Relaxed surfaces of Th2NdTeSb3 (Cc)

Miller indices refer to the conventional cell with roughly a = 9.4 Å, b = 13.4 Å, c = 8.2 Å, beta = 125.2°. A slab's termination, or an adsorbate's site, needn't be the most stable one. Unless it was free, the lattice is the bulk crystal's, which may come from another functional.

A (021) slab (6 Nd, 18 Sb, 6 Te and 12 Th atoms), relaxed in r2SCAN+rVV10 with the first 16 atoms held:
42
Lattice="9.4459 0 0 -0.0243 9.4334 0 0 0 29.7629" pbc="T T F"
Sb 7.769 3.096 12.533
Te 6.291 6.362 12.507
Th 7.03 0.044 13.017
Sb 3.925 0.74 13.402
Sb 0.663 8.689 13.386
Th 1.121 2.347 14.095
Th 3.427 7.122 14.151
Te 3.948 4.01 14.872
Sb 0.7 5.44 14.901
Th 7.083 4.708 15.336
Sb 7.802 1.62 15.774
Sb 6.271 7.8 15.751
Nd 4.727 1.151 16.513
Nd 9.383 8.226 16.465
Te 1.599 1.657 17.23
Sb 3.053 7.825 17.256
Sb 3.222 7.909 7.881
Th 2.343 5.065 8.521
Sb 5.287 4.006 8.604
Sb 8.627 5.38 8.595
Th 5.904 7.06 9.396
Th 7.903 2.451 9.551
Te 8.65 8.782 10.088
Sb 5.388 0.695 10.197
Th 2.373 9.288 10.614
Sb 1.49 2.927 10.829
Sb 3.077 6.285 11.204
Nd 4.569 3.434 11.686
Nd 9.396 5.865 11.72
Th 2.316 4.781 17.673
Sb 5.407 4.036 18.086
Sb 8.649 5.388 18.069
Th 8.095 2.341 18.88
Th 5.925 7.094 19.024
Te 8.728 8.715 19.741
Sb 5.391 0.798 19.823
Th 2.365 9.428 19.788
Sb 3.144 6.514 20.617
Sb 1.323 2.89 20.666
Nd 4.379 3.665 20.938
Nd 0.166 5.76 20.93
Te 6.738 5.417 21.822

A (010) slab (4 Nd, 12 Sb, 4 Te and 8 Th atoms), relaxed in r2SCAN+rVV10:
28
Lattice="8.1521 0 0 -2.7222 7.714 0 0 0 29.0003" pbc="T T F"
Te 1.703 0.088 7.776
Sb 6.34 3.059 8.815
Th 0.421 5.226 8.947
Nd 3.456 1.997 9.614
Sb 3.501 5.329 9.848
Th 7.648 0.467 10.271
Sb 0.945 3.105 11.242
Sb -0.413 6.957 11.28
Th 5.973 4.291 11.907
Sb 5.081 1.262 12.215
Nd 2.074 5.765 12.785
Sb 5.025 7.047 13.405
Th 2.068 1.341 13.674
Te -0.134 3.796 14.45
Te 3.942 3.796 14.55
Th 6.144 1.341 15.326
Sb 0.949 7.047 15.595
Nd -2.002 5.765 16.215
Sb 1.005 1.262 16.786
Th 1.896 4.291 17.093
Sb 3.663 6.957 17.72
Sb 5.021 3.105 17.759
Th 3.572 0.467 18.729
Sb -0.575 5.329 19.153
Nd -0.62 1.997 19.387
Th 4.497 5.226 20.053
Sb 2.264 3.059 20.185
Te 5.779 0.088 21.224

A (021) slab (6 Nd, 18 Sb, 6 Te and 12 Th atoms), relaxed in r2SCAN+rVV10 with the first 17 atoms held:
42
Lattice="9.4459 0 0 -0.0243 9.4334 0 0 0 29.354" pbc="T T F"
Te 3.948 4.01 12.069
Sb 0.7 5.44 12.098
Th 7.083 4.708 12.533
Sb 6.271 7.8 12.948
Sb 7.802 1.62 12.971
Nd 4.727 1.151 13.71
Nd 9.383 8.226 13.662
Te 1.599 1.657 14.427
Sb 3.053 7.825 14.453
Th 2.314 4.773 14.937
Sb 5.417 3.985 15.306
Sb 8.654 5.469 15.322
Th 5.85 7.076 16.015
Th 8.181 2.417 16.071
Sb 5.454 0.735 16.821
Te 8.677 8.738 16.792
Th 2.39 0.004 17.256
Sb 1.639 2.974 8.107
Sb 2.993 6.435 8.138
Th 2.281 9.414 8.157
Nd 4.614 3.775 9.056
Nd 0.032 5.6 9.076
Sb 7.701 2.985 9.633
Te 6.385 6.431 9.627
Th 7.038 0.034 10.408
Sb 4.023 0.799 10.5
Sb 0.564 8.611 10.504
Th 1.072 2.323 11.202
Th 3.461 7.13 11.268
Sb 1.647 3.112 17.625
Sb 3.014 6.323 17.64
Nd 4.762 3.554 18.503
Nd 9.374 5.818 18.528
Sb 7.865 3.038 19.336
Te 6.271 6.463 19.311
Th 7.062 0.083 19.38
Sb 4.068 0.721 20.155
Sb 0.537 8.672 20.178
Th 1.329 2.299 20.519
Th 3.254 7.147 20.54
Te 3.714 4.179 21.626
Sb 1.067 5.229 21.716

A (11-2) slab (6 Nd, 18 Sb, 6 Te and 12 Th atoms), relaxed in r2SCAN+rVV10 with the first 18 atoms held:
42
Lattice="8.1874 0 0 -0.0217 13.3669 0 0 0 27.1558" pbc="T T F"
Te 0.951 0.038 11.509
Te 5.037 6.72 11.51
Sb 6.404 2.305 11.655
Sb 2.287 4.424 11.655
Sb 4.004 10.028 12.272
Sb 8.099 10.052 12.263
Th 1.996 7.545 12.707
Nd 6.075 12.539 12.721
Sb 3.641 1.073 13.579
Sb 7.738 5.666 13.567
Th 0.683 2.604 13.707
Nd 4.783 4.151 13.702
Th 6.188 8.418 14.207
Th 2.063 11.68 14.173
Te 7.79 0.036 15.356
Te 3.682 6.722 15.354
Sb 0.948 8.989 15.5
Sb 5.018 11.108 15.501
Sb 7.907 11.356 7.925
Sb 1.269 3.09 8.41
Sb 5.445 3.459 8.371
Nd 3.187 5.468 8.936
Th 7.334 0.893 8.953
Sb 0.859 7.67 9.564
Sb 4.771 12.349 9.603
Th 6.313 9.551 9.877
Nd 1.961 10.825 9.909
Th 7.57 4.932 10.332
Th 3.519 1.77 10.367
Sb 2.576 3.405 16.015
Sb 6.769 3.405 16.437
Nd 0.559 6.002 16.578
Th 4.747 0.835 16.763
Th 3.449 9.164 17.436
Nd 7.502 10.866 17.449
Sb 2.308 12.131 17.613
Sb 6.28 7.806 17.679
Th 4.416 4.969 17.937
Th 0.836 1.502 17.951
Te 2.239 6.884 19.165
Te 6.592 13.289 19.188
Sb 3.47 2.379 19.32

A (100) slab (6 Nd, 18 Sb, 6 Te and 12 Th atoms), relaxed in r2SCAN+rVV10 with the first 18 atoms held:
42
Lattice="8.1521 0 0 0 13.3846 0 0 0 27.0875" pbc="T T F"
Sb 3.663 3.327 11.564
Sb 7.74 10.057 11.564
Sb 0.953 5.635 11.667
Sb 5.029 7.75 11.667
Te 2.619 0.002 12.264
Te 6.695 13.382 12.264
Th 0.68 2.552 12.784
Th 4.756 10.833 12.784
Sb 6.395 4.417 13.615
Sb 2.319 8.968 13.615
Th 3.42 5.822 13.66
Th 7.496 7.562 13.66
Nd 4.771 1.707 14.247
Nd 0.695 11.678 14.247
Sb 2.302 3.365 15.421
Sb 6.378 10.019 15.421
Sb 7.744 1.058 15.524
Sb 3.668 12.327 15.524
Sb 2.549 1.403 7.881
Sb 6.625 11.982 7.881
Te 4.023 6.537 8.341
Te 8.099 6.848 8.341
Th 1.97 4.206 9.029
Th 6.046 9.179 9.029
Th 4.816 0.584 9.705
Sb 7.592 2.393 9.722
Sb 3.516 10.992 9.722
Th 0.74 12.8 9.705
Nd 6.179 5.092 10.375
Nd 2.103 8.292 10.375
Te 5.203 6.594 16.537
Te 1.127 6.791 16.537
Th 7.422 3.973 16.663
Th 3.346 9.411 16.663
Th 2.058 0.847 17.484
Th 6.134 12.537 17.484
Sb 4.978 2.163 17.801
Sb 0.902 11.221 17.801
Nd 3.102 4.651 18.032
Nd 7.178 8.733 18.032
Sb 0.775 3.07 19.227
Sb 4.851 10.314 19.227

A (110) slab (4 Nd, 12 Sb, 4 Te and 8 Th atoms), relaxed in r2SCAN+rVV10 with the first 10 atoms held:
28
Lattice="8.1521 0 0 2.7149 7.7242 0 0 0 28.989" pbc="T T F"
Sb 6.378 2.491 12.226
Th 6.135 5.7 12.797
Sb 9.11 4.46 13.459
Th 3.395 2.429 13.671
Te 3.973 7.68 14.496
Te 8.049 7.684 14.493
Nd 7.486 2.427 15.36
Sb 5.017 4.45 15.549
Th 2.034 5.731 16.219
Sb 2.307 2.502 16.791
Te 3.159 3.558 7.748
Sb 7.645 0.702 8.844
Nd 4.507 6.238 8.876
Th 4.817 1.775 9.636
Sb 7.6 6.214 9.947
Nd 8.985 3.324 10.279
Sb 2.305 0.649 11.237
Sb 3.662 4.511 11.259
Th 10.106 7.188 11.872
Nd 5.99 7.196 17.051
Sb 6.347 0.658 17.797
Sb 7.714 4.521 17.754
Th 4.871 3.317 18.655
Sb 3.414 6.136 19.207
Th 0.714 1.748 19.35
Th 8.479 6.273 20.084
Sb 3.549 0.77 20.233
Te 7.149 3.596 21.239

A (20-1) slab (6 Nd, 18 Sb, 6 Te and 12 Th atoms), relaxed in r2SCAN+rVV10 with the first 16 atoms held:
42
Lattice="9.4459 0 0 -0.0368 9.4459 0 0 0 29.2989" pbc="T T F"
Sb 1.622 6.343 12.056
Nd 2.348 9.421 12.527
Sb 8.715 0.765 12.93
Sb 5.46 8.706 12.951
Th 8.304 7.104 13.625
Th 5.918 2.325 13.683
Sb 8.683 4.002 14.414
Te 5.44 5.458 14.381
Nd 2.312 4.74 14.885
Sb 3.114 1.628 15.288
Sb 1.585 7.85 15.309
Th 0.008 1.241 15.983
Th 4.648 8.282 16.041
Te 7.783 7.817 16.739
Sb 6.351 1.608 16.772
Nd 7.077 4.686 17.243
Nd 7.083 4.74 8.123
Sb 4.033 5.363 8.127
Sb 0.682 4.105 8.152
Th 3.264 2.431 9.115
Th 1.474 7.036 9.098
Te 0.63 0.669 9.541
Sb 4.062 8.819 9.569
Nd 7.06 0.034 10.351
Sb 6.233 3.044 10.501
Sb 7.907 6.481 10.467
Th 9.348 3.544 11.233
Th 4.768 6.025 11.173
Te 3.027 3.115 12.088
Sb 0.766 4.037 17.601
Sb 3.944 5.408 17.592
Th 3.561 2.293 18.445
Th 1.206 7.113 18.483
Te 0.659 0.772 19.224
Nd 7.026 0.006 19.334
Sb 3.996 8.653 19.268
Sb 6.33 2.996 20.096
Sb 7.863 6.515 20.143
Th 9.33 3.778 20.495
Th 4.806 5.744 20.472
Te 2.895 3.299 21.484
Sb 1.821 6.011 21.564

A (22-1) slab (6 Nd, 18 Sb, 6 Te and 12 Th atoms), relaxed in r2SCAN+rVV10 with the first 18 atoms held:
42
Lattice="8.1874 0 0 0.028 13.3325 0 0 0 27.0696" pbc="T T F"
Sb 2.304 2.309 11.549
Te 6.435 4.385 11.531
Sb 5.04 0.033 11.665
Sb 0.938 6.695 11.674
Nd 7.536 1.667 12.928
Nd 3.394 5 12.889
Th 2.045 9.161 13.348
Th 6.238 10.897 13.344
Te 5.087 7.713 13.462
Sb 0.997 12.303 13.498
Th 3.436 0.895 14.269
Th 7.569 5.825 14.36
Sb 1.323 3.352 14.836
Sb 5.417 3.356 14.811
Sb 7.788 8.964 15.404
Te 3.732 11.04 15.387
Sb 6.394 0.017 15.53
Sb 2.337 6.687 15.521
Sb 3.512 0.228 7.892
Sb 7.67 6.474 7.875
Nd 1.831 8.124 9.125
Nd 5.87 11.919 9.128
Te 7.717 1.229 9.19
Sb 3.676 5.53 9.305
Th 4.74 2.463 9.583
Th 0.79 4.291 9.579
Th 6.154 7.42 10.401
Th 2.055 12.621 10.484
Sb 3.968 9.935 10.703
Sb 8.052 10.122 10.66
Nd 4.881 8.4 16.743
Nd 0.752 11.582 16.721
Th 7.53 2.733 17.283
Th 3.542 3.975 17.283
Te 2.204 0.951 17.367
Sb 6.301 5.712 17.388
Th 0.656 7.652 18.085
Th 4.79 12.358 18.117
Sb 2.725 9.894 18.673
Sb 6.843 10.111 18.66
Sb 5.296 1.95 19.141
Te 1.253 4.683 19.204

A (10-1) slab (6 Nd, 18 Sb, 6 Te and 12 Th atoms), relaxed in r2SCAN+rVV10 with the first 18 atoms held:
42
Lattice="8.1802 0 0 0 13.3846 0 0 0 26.9847" pbc="T T F"
Te 7.718 0.002 11.487
Te 3.628 6.69 11.487
Sb 0.912 8.968 11.654
Sb 5.002 11.109 11.654
Sb 6.711 3.327 12.239
Sb 2.62 3.365 12.239
Th 4.679 0.87 12.707
Th 0.589 5.822 12.707
Sb 6.354 7.75 13.561
Sb 2.264 12.327 13.561
Th 3.407 9.244 13.676
Th 7.497 10.833 13.676
Nd 0.692 1.707 14.177
Nd 4.782 4.985 14.177
Te 2.272 6.694 15.331
Te 6.362 13.382 15.331
Sb 3.646 2.275 15.497
Sb 7.736 4.417 15.497
Sb 6.575 1.931 7.91
Sb 2.485 4.761 7.91
Sb 4.035 9.924 8.37
Sb 8.125 10.153 8.37
Th 1.919 7.678 8.923
Th 6.009 12.399 8.923
Sb 3.507 0.966 9.688
Th 0.725 2.778 9.711
Th 4.815 3.914 9.711
Sb 7.597 5.726 9.688
Nd 6.197 8.454 10.334
Nd 2.107 11.623 10.334
Sb 5.25 9.994 16.389
Sb 1.16 10.083 16.389
Th 7.354 7.42 16.54
Th 3.264 12.657 16.54
Th 6.132 2.512 17.389
Th 2.042 4.18 17.389
Sb 0.869 1.193 17.78
Sb 4.959 5.5 17.78
Nd 3.186 8.106 17.851
Nd 7.276 11.971 17.851
Te 4.898 0.187 19.132
Te 0.808 6.505 19.132

A (13-1) slab (6 Nd, 18 Sb, 6 Te and 12 Th atoms), relaxed in r2SCAN+rVV10 with the first 18 atoms held:
42
Lattice="8.1802 0 0 -0.0208 13.3325 0 0 0 27.1718" pbc="T T F"
Te 4.964 12.279 11.644
Sb 0.886 1.007 11.669
Sb 3.625 3.268 11.765
Sb 7.689 9.954 11.769
Th 6.12 1.658 13.019
Th 1.924 11.659 13.007
Nd 4.761 5.771 13.445
Th 0.568 7.462 13.432
Sb 7.715 4.343 13.617
Te 3.607 8.953 13.57
Th 2.03 2.456 14.393
Nd 6.118 10.809 14.469
Sb 3.956 13.298 14.897
Sb 8.046 13.317 14.93
Te 2.251 5.63 15.503
Sb 6.333 7.691 15.527
Sb 4.976 3.305 15.628
Sb 0.891 9.952 15.623
Sb 3.447 7.65 7.905
Sb 6.489 10.028 7.922
Sb 2.145 3.107 7.988
Th 4.334 4.955 9.185
Th 0.673 8.496 9.205
Te 6.25 2.15 9.447
Sb 2.256 11.192 9.593
Th 3.329 0.888 9.67
Nd 7.492 12.372 9.651
Th 4.739 9.142 10.348
Nd 0.598 4.001 10.585
Sb 6.689 6.542 10.79
Sb 2.521 6.595 11.115
Th 7.462 5.083 16.802
Th 3.454 8.299 16.806
Th 6.178 0.519 17.192
Nd 1.948 12.462 17.187
Te 0.862 2.376 17.642
Sb 4.744 11.023 17.622
Nd 3.242 4.578 18.19
Th 7.316 9.136 18.172
Sb 1.217 6.905 18.743
Sb 5.412 6.598 18.801
Te 7.9 12.107 19.284

A (111) slab (6 Nd, 18 Sb, 6 Te and 12 Th atoms), relaxed in r2SCAN+rVV10 with the first 18 atoms held:
42
Lattice="8.1874 0 0 0.0497 13.3324 0 0 0 27.0839" pbc="T T F"
Te 7.233 2.306 11.557
Sb 3.195 4.363 11.563
Sb 0.432 6.646 11.665
Sb 4.582 13.331 11.676
Th 2.087 1.684 12.871
Th 6.152 5.019 12.952
Th 7.504 9.143 13.328
Nd 3.492 10.83 13.344
Sb 4.549 7.707 13.499
Te 0.451 12.313 13.486
Nd 2.053 5.799 14.288
Th 6.082 0.824 14.378
Sb 0.079 3.306 14.802
Sb 4.171 3.325 14.817
Te 1.799 8.984 15.412
Sb 5.948 11.04 15.419
Sb 7.285 6.676 15.532
Sb 3.185 13.323 15.521
Sb 5.894 0.208 7.818
Sb 1.947 6.539 7.859
Th 7.853 8.069 9.132
Te 5.933 5.508 9.214
Th 3.714 11.919 9.157
Sb 1.834 1.131 9.358
Th 4.717 2.418 9.571
Nd 0.747 4.2 9.554
Nd 7.559 12.597 10.395
Th 3.447 7.371 10.502
Sb 5.653 9.855 10.579
Sb 1.556 10.071 10.634
Th 4.778 8.449 16.724
Th 0.651 11.589 16.784
Th 1.972 2.743 17.319
Nd 6.118 3.888 17.348
Sb 7.42 0.942 17.365
Te 3.33 5.753 17.367
Th 0.756 7.549 18.123
Nd 4.883 12.42 18.126
Sb 6.91 9.823 18.648
Sb 2.815 10.085 18.655
Sb 0.227 4.686 19.145
Te 4.189 1.995 19.257

A (130) slab (6 Nd, 18 Sb, 6 Te and 12 Th atoms), relaxed in r2SCAN+rVV10 with the first 18 atoms held:
42
Lattice="8.1521 0 0 -0.0073 13.3669 0 0 0 27.1292" pbc="T T F"
Sb 7.756 5.61 11.595
Sb 3.663 7.7 11.589
Sb 2.314 3.314 11.674
Sb 6.395 10.021 11.672
Th 4.781 4.946 12.834
Th 0.68 8.368 12.871
Nd 3.418 0.824 13.428
Th 7.471 12.502 13.426
Sb 6.39 2.255 13.505
Sb 2.302 11.058 13.487
Th 0.705 4.075 14.34
Nd 4.771 9.211 14.334
Te 2.619 6.641 14.817
Te 6.695 6.639 14.821
Sb 0.949 1.01 15.451
Sb 3.68 3.332 15.534
Sb 7.744 9.992 15.536
Sb 5.034 12.288 15.457
Sb 0.874 3.594 7.805
Sb 4.855 9.817 7.832
Th 3.121 2.06 9.086
Th 7.179 11.251 9.061
Sb 4.982 4.487 9.318
Sb 0.931 8.841 9.291
Th 2.049 5.828 9.598
Nd 6.125 7.484 9.578
Nd 7.453 2.671 10.446
Te 1.164 13.208 10.435
Te 5.241 0.057 10.493
Th 3.368 10.618 10.464
Th 6.184 1.558 16.736
Th 2.117 11.74 16.715
Sb 7.569 4.226 17.368
Th 4.823 6.106 17.447
Sb 3.482 9.054 17.377
Nd 0.788 7.168 17.476
Nd 1.994 2.494 18.126
Th 6.038 10.741 18.093
Te 4.047 0.07 18.748
Te 8.076 13.088 18.731
Sb 2.616 5.246 19.289
Sb 6.609 7.994 19.256
